Relaxed structures: P21/m Y2S3(10-1) on F-43m CdTe(110)

2 cells of Y2S3(10-1) on 5 of CdTe(110), with [010] along [1-1-2]; the film is strained by +3.1% and −3.9% in the plane and +0.4% along its normal. The learned potential PET-MAD placed the film on the substrate, for up to three pairs of terminations. DFT then relaxed up to 6 Å on each side of the interface, with the rest of the substrate held and the rest of the film rigid, and the same atoms of each slab alone.

The strained slab of P21/m Y2S3(10-1) alone (72 S and 48 Y atoms), relaxed in r2SCAN+rVV10:
120
Lattice="4.6152 6.5269 0 -13.8457 13.0538 0 0 0 33.6" pbc="T T F"
S -2.025 3.999 7.064
S 0.284 7.262 7.066
S -11.49 14.129 7.219
S -9.19 17.398 7.22
Y 0.189 2.623 7.37
Y 2.494 5.89 7.402
Y -1.978 6.398 8.417
Y 0.329 9.662 8.417
S -4.597 5.835 8.773
S -2.29 9.098 8.772
S -0.853 0.932 8.938
S 1.44 4.175 8.937
Y -12.408 12.335 9.049
Y -10.102 15.596 9.049
S -6.569 11.139 9.86
S -4.262 14.403 9.86
Y -6.672 6.506 10.428
Y -4.364 9.769 10.428
S -1.016 5.45 10.77
S 1.291 8.713 10.769
S -11.942 14.417 10.799
S -9.641 17.684 10.793
S -10.691 11.232 10.95
S -8.382 14.497 10.95
Y -8.348 9.906 11.532
Y -6.04 13.17 11.532
Y 1.478 3.962 11.676
Y 3.787 7.227 11.676
S -6.075 8.509 11.992
S -3.767 11.773 11.992
S -4.997 5.429 12.322
S -2.689 8.692 12.322
Y -2.686 4.16 12.457
Y -0.378 7.423 12.458
Y -10.148 13.284 12.717
Y -7.842 16.549 12.717
S -0.434 2.855 13.195
S 1.874 6.118 13.194
S -7.787 11.89 13.468
S -12.982 12.674 13.503
S -5.479 15.153 13.468
S -10.674 15.938 13.503
Y -4.48 7.527 13.935
Y -2.172 10.791 13.935
S -2.021 6.014 14.359
S 0.286 9.277 14.359
Y 1.194 1.765 15.221
Y 3.502 5.029 15.221
S -6.617 8.766 15.26
S -4.31 12.029 15.26
S -10.169 13.239 15.515
S -7.861 16.502 15.515
S -5.447 5.715 16.044
S -3.139 8.978 16.044
Y -6.821 11.306 15.973
Y -4.513 14.569 15.973
Y -3.085 4.36 16.341
Y -0.777 7.624 16.341
S -0.858 3.009 16.542
S 1.45 6.272 16.542
S -13.602 13.03 17.061
S -11.295 16.293 17.061
Y -11.376 11.676 17.262
Y -9.068 14.94 17.262
Y -5.331 7.99 17.63
S -9.018 10.317 17.557
Y -3.023 11.253 17.63
S -6.71 13.58 17.557
S -1.985 6.062 18.09
S 0.323 9.325 18.09
S -5.537 10.532 18.339
S -3.229 13.795 18.339
Y 0.499 4.484 18.384
Y 2.807 7.747 18.384
S -10.135 13.289 19.244
S -7.827 16.552 19.244
Y -7.674 11.777 19.666
Y -5.366 15.04 19.666
S -1.476 3.366 20.098
S 0.831 6.63 20.098
S -4.368 7.415 20.137
S -2.06 10.678 20.137
S -0.224 0.216 20.495
S 2.083 3.479 20.495
Y -2.02 6.021 20.895
Y 0.287 9.284 20.895
Y -11.805 11.912 21.143
Y -9.498 15.175 21.143
S -9.494 10.624 21.268
S -7.187 13.888 21.268
S -6.108 10.801 21.615
S -3.8 14.065 21.615
Y 0.194 2.347 21.984
Y 2.501 5.61 21.984
Y -6.131 6.146 22.066
Y -3.824 9.409 22.066
S -3.795 4.82 22.653
S -1.487 8.083 22.653
S -11.159 13.88 22.837
S -8.851 17.143 22.837
S -0.249 4.932 22.853
S 2.059 8.195 22.853
Y -7.823 9.543 23.174
Y -5.515 12.806 23.174
S -5.612 8.186 23.727
S -3.304 11.449 23.727
Y -2.074 3.742 24.595
Y 0.233 7.006 24.595
S 0.224 2.104 24.709
S 2.531 5.367 24.709
S -9.881 10.26 24.829
S -7.574 13.524 24.829
Y -10.19 12.946 25.186
Y -7.882 16.209 25.186
Y 1.485 3.664 26.252
Y 3.792 6.927 26.252
S -0.685 5.212 26.427
S 1.623 8.475 26.427
S -12.453 12.078 26.55
S -10.145 15.342 26.55

The interface (50 Cd, 72 S, 50 Te and 48 Y atoms), relaxed in r2SCAN+rVV10:
220
Lattice="4.6152 6.5269 0 -13.8457 13.0538 0 0 0 57.6" pbc="T T F"
Te -4.618 5.041 6.866
Te -0.002 5.041 6.866
Te -9.233 11.568 6.866
Te -4.618 11.568 6.866
Te -9.233 18.095 6.866
Cd -2.311 3.733 7.672
Cd 2.304 3.733 7.672
Cd -6.927 10.26 7.672
Cd -2.311 10.26 7.672
Cd -6.927 16.787 7.672
Cd -4.616 6.459 9.286
Cd -0.001 6.459 9.286
Cd -9.231 12.986 9.286
Cd -4.616 12.986 9.286
Cd -9.232 19.512 9.286
Te -6.926 8.105 9.414
Te -2.31 8.105 9.414
Te 2.305 8.105 9.414
Te -11.541 14.632 9.414
Te -6.926 14.632 9.414
Cd -2.308 3.264 11.676
Cd 2.308 3.263 11.676
Te -4.615 4.895 11.676
Te 0 4.895 11.676
Cd -6.923 9.79 11.676
Cd -2.308 9.79 11.676
Te -9.23 11.422 11.676
Te -4.615 11.422 11.676
Cd -6.923 16.317 11.676
Te -9.23 17.949 11.676
Cd 0 0 13.984
Cd -4.615 6.527 13.984
Cd 0 6.527 13.984
Te -6.923 8.159 13.984
Te -2.308 8.159 13.984
Te 2.308 8.159 13.984
Cd -9.23 13.054 13.984
Cd -4.615 13.054 13.984
Te -11.538 14.686 13.984
Te -6.923 14.686 13.984
Cd -2.308 3.264 16.291
Cd 2.308 3.263 16.291
Te -4.615 4.895 16.291
Te 0 4.895 16.291
Cd -6.923 9.79 16.291
Cd -2.308 9.79 16.291
Te -9.23 11.422 16.291
Te -4.615 11.422 16.291
Cd -6.923 16.317 16.291
Te -9.23 17.949 16.291
Cd 0 0 18.599
Cd -4.615 6.527 18.599
Cd 0 6.527 18.599
Te -6.923 8.159 18.599
Te -2.308 8.159 18.599
Te 2.308 8.159 18.599
Cd -9.23 13.054 18.599
Cd -4.615 13.054 18.599
Te -11.538 14.686 18.599
Te -6.923 14.686 18.599
Cd -2.308 3.264 20.907
Cd 2.308 3.263 20.907
Te -4.615 4.895 20.907
Te 0 4.895 20.907
Cd -6.923 9.79 20.907
Cd -2.308 9.79 20.907
Te -9.23 11.422 20.907
Te -4.615 11.422 20.907
Cd -6.923 16.317 20.907
Te -9.23 17.949 20.907
Cd 0 0 23.214
Cd -4.615 6.527 23.214
Cd 0 6.527 23.214
Te -6.923 8.159 23.214
Te -2.308 8.159 23.214
Te 2.308 8.159 23.214
Cd -9.23 13.054 23.214
Cd -4.615 13.054 23.214
Te -11.538 14.686 23.214
Te -6.923 14.686 23.214
Te -4.478 11.222 25.333
Cd 2.256 3.329 25.419
Te -0.129 4.882 25.443
Te -4.628 4.909 25.527
Te -9.191 17.822 25.467
Cd -6.913 9.752 25.619
Te -9.218 11.473 25.587
Cd -6.811 16.198 25.635
Cd -2.377 3.132 25.667
Cd -2.188 9.592 25.652
Cd -3.897 13.255 27.057
Cd 4.176 6.86 27.203
Cd -0.128 6.922 27.276
Cd -4.435 7.009 27.317
Cd -10.447 12.977 27.584
Te -12.199 15.073 27.731
Te -6.243 14.433 27.794
Te 2.059 8.32 28.116
Te -6.692 8.475 28.113
Te -2.27 8.401 28.182
S -11.615 11.263 29.278
S -9.262 14.424 29.463
Y -9.424 9.568 30.23
Y -7.103 13.031 30.397
S 2.743 4.946 30.91
Y -8.815 16.572 30.928
S 0.393 1.687 31.017
Y -11.152 13.289 30.987
S -8.97 11.721 31.684
S -7.65 8.505 31.792
S -5.306 11.811 31.783
S -6.64 15.143 31.827
Y 1.29 3.521 32.651
Y 3.571 6.766 32.663
S -10.207 15.055 32.923
S -7.916 18.306 32.917
Y -7.069 10.591 33.473
Y -4.745 13.866 33.527
S -0.946 4.749 33.676
S 1.351 8.013 33.675
S -3.453 8.654 34.053
S -1.147 11.921 34.056
Y -3.456 4.001 34.619
Y -1.148 7.264 34.621
S 0.375 1.601 34.705
S 2.687 4.867 34.697
Y -11.095 13.286 34.908
Y -8.783 16.54 34.898
S -8.864 11.885 35.091
S -6.552 15.144 35.129
S -5.414 11.907 35.347
S -7.708 8.665 35.355
Y -5.293 7.483 35.67
Y -2.989 10.745 35.669
Y 0.497 3.84 36.246
S -3.058 6.091 36.308
Y 2.808 7.106 36.252
S -0.75 9.356 36.307
S -12.244 11.67 36.638
S -9.936 14.934 36.638
S -1.95 3.086 36.887
S 0.358 6.35 36.887
Y -9.759 10.092 36.931
Y -7.452 13.355 36.931
S -4.24 9.106 37.792
S -1.932 12.37 37.792
Y -4.087 4.331 38.214
Y -1.779 7.594 38.214
S -9.428 12.238 38.646
S -7.12 15.501 38.646
S 1.527 3.233 38.684
S 3.834 6.496 38.684
S -8.175 9.087 39.043
S -5.868 12.351 39.043
Y -12.197 11.595 39.416
Y -9.89 14.859 39.416
Y -5.935 7.781 39.723
Y -3.627 11.044 39.723
S -3.6 6.428 39.821
S -1.293 9.691 39.821
S -2.526 3.34 40.25
S -0.219 6.603 40.25
Y -0.19 1.989 40.353
Y 2.118 5.252 40.353
Y -7.774 11.228 40.657
Y -5.467 14.491 40.657
S -11.795 13.737 41.033
S -9.488 17.001 41.033
S -5.347 9.801 41.39
S -10.542 10.586 41.425
S -3.04 13.065 41.39
S -8.234 13.849 41.425
Y -2.04 5.439 41.856
Y 0.268 8.702 41.856
S 0.419 3.925 42.281
S 2.726 7.189 42.281
Y -10.212 12.731 43.142
Y -7.904 15.994 43.142
S -4.177 6.677 43.181
S -1.87 9.941 43.181
S -7.729 11.15 43.436
S -5.421 14.413 43.436
S -3.07 3.68 43.748
S -0.762 6.944 43.748
Y -4.33 9.19 43.838
Y -2.023 12.454 43.838
Y -0.845 2.296 44.39
Y 1.463 5.559 44.39
S -12.275 14.175 44.733
S -9.967 17.438 44.733
S -11.126 10.944 44.928
S -8.818 14.208 44.928
Y -8.871 9.54 45.21
Y -6.564 12.804 45.21
Y -2.679 5.774 45.445
S -6.496 8.158 45.385
Y -0.372 9.037 45.445
S -4.189 11.421 45.385
S -0.364 4.376 45.998
S 1.944 7.639 45.998
S -5.168 5.02 46.381
S -2.86 8.283 46.381
Y -12.928 12.225 46.534
Y -10.621 15.489 46.534
S -7.384 11.003 47.19
S -5.076 14.266 47.19
Y -5.08 9.476 47.471
Y -2.772 12.739 47.471
S -10.888 10.944 48.117
S -8.581 14.207 48.117
S -12.265 14.222 48.317
S -9.957 17.485 48.317
S -6.521 8.037 49.169
Y -8.761 9.501 49.22
S -4.214 11.301 49.169
Y -6.453 12.764 49.22
Y -10.34 13.002 49.507
Y -8.033 16.265 49.507
S -8.387 11.671 50.742
S -6.079 14.934 50.742

The strained slab of P21/m Y2S3(10-1) alone (72 S and 48 Y atoms), relaxed in r2SCAN+rVV10:
120
Lattice="4.6152 6.5269 0 -13.8457 13.0538 0 0 0 34.56" pbc="T T F"
S -11.573 11.139 6.575
S -9.266 14.402 6.575
Y -9.616 9.813 7.802
Y -7.309 13.076 7.801
S 0.395 1.716 8.149
S 2.702 4.98 8.15
Y -11.203 13.313 8.093
Y -8.895 16.576 8.093
S -7.699 8.592 9.002
S -5.392 11.855 9.002
S -9.074 11.876 9.203
S -6.767 15.139 9.203
Y 1.27 3.534 9.854
Y 3.578 6.798 9.854
S -10.265 15.069 10.124
S -7.958 18.332 10.124
Y -7.041 10.597 10.793
Y -4.734 13.86 10.793
S -0.955 4.748 10.926
S 1.353 8.011 10.926
S -3.464 8.659 11.306
S -1.156 11.923 11.306
S 0.369 1.607 11.922
Y -3.45 3.996 11.862
S 2.677 4.871 11.922
Y -1.142 7.259 11.862
Y -11.107 13.283 12.109
Y -8.8 16.547 12.109
S -8.851 11.881 12.382
S -6.544 15.145 12.382
S -7.699 8.649 12.594
S -5.392 11.913 12.594
Y -5.278 7.469 12.926
Y -2.97 10.733 12.926
Y 0.502 3.84 13.479
Y 2.81 7.103 13.479
S -3.051 6.087 13.552
S -0.744 9.35 13.552
S -12.245 11.67 13.88
S -9.937 14.933 13.88
S -1.951 3.086 14.129
S 0.357 6.349 14.129
Y -9.76 10.092 14.173
Y -7.453 13.355 14.173
S -4.241 9.106 15.034
S -1.933 12.37 15.034
Y -4.088 4.331 15.456
Y -1.78 7.594 15.456
S 1.526 3.233 15.926
S 3.833 6.496 15.926
S -9.429 12.237 15.888
S -7.121 15.501 15.888
S -8.176 9.087 16.285
S -5.869 12.35 16.285
Y -12.198 11.595 16.658
Y -9.891 14.859 16.658
Y -5.936 7.781 16.965
Y -3.628 11.044 16.965
S -3.601 6.428 17.063
S -1.294 9.691 17.063
S -2.527 3.34 17.492
S -0.22 6.603 17.492
Y -0.191 1.989 17.595
Y 2.117 5.252 17.595
Y -7.775 11.228 17.899
Y -5.468 14.491 17.899
S -11.796 13.737 18.275
S -9.489 17 18.275
S -5.348 9.801 18.632
S -3.04 13.064 18.632
S -10.543 10.585 18.667
S -8.235 13.849 18.667
Y -2.041 5.439 19.098
Y 0.267 8.702 19.098
S 0.418 3.925 19.523
S 2.725 7.188 19.523
S -4.178 6.677 20.423
S -1.871 9.941 20.423
Y -10.213 12.73 20.384
Y -7.905 15.994 20.384
S -7.73 11.15 20.678
S -5.422 14.413 20.678
S -3.071 3.68 20.99
S -0.763 6.944 20.99
Y -4.331 9.19 21.08
Y -2.024 12.453 21.08
Y -0.846 2.296 21.631
Y 1.462 5.559 21.631
S -12.276 14.175 21.975
S -9.968 17.438 21.975
S -11.127 10.944 22.17
S -8.819 14.208 22.17
Y -8.872 9.54 22.452
Y -6.565 12.803 22.452
S -6.497 8.158 22.627
S -4.19 11.421 22.627
Y -2.68 5.774 22.687
Y -0.373 9.037 22.687
S -0.365 4.376 23.24
S 1.943 7.639 23.24
S -5.169 5.019 23.623
S -2.861 8.283 23.623
Y -12.929 12.225 23.776
Y -10.622 15.489 23.776
S -7.385 11.003 24.432
S -5.077 14.266 24.432
Y -5.081 9.476 24.712
Y -2.773 12.739 24.712
S -10.889 10.944 25.359
S -8.582 14.207 25.359
S -12.266 14.222 25.559
S -9.958 17.485 25.559
S -6.522 8.037 26.411
S -4.215 11.301 26.411
Y -8.761 9.5 26.462
Y -6.454 12.764 26.462
Y -10.341 13.002 26.749
Y -8.034 16.265 26.749
S -8.388 11.671 27.984
S -6.08 14.934 27.984
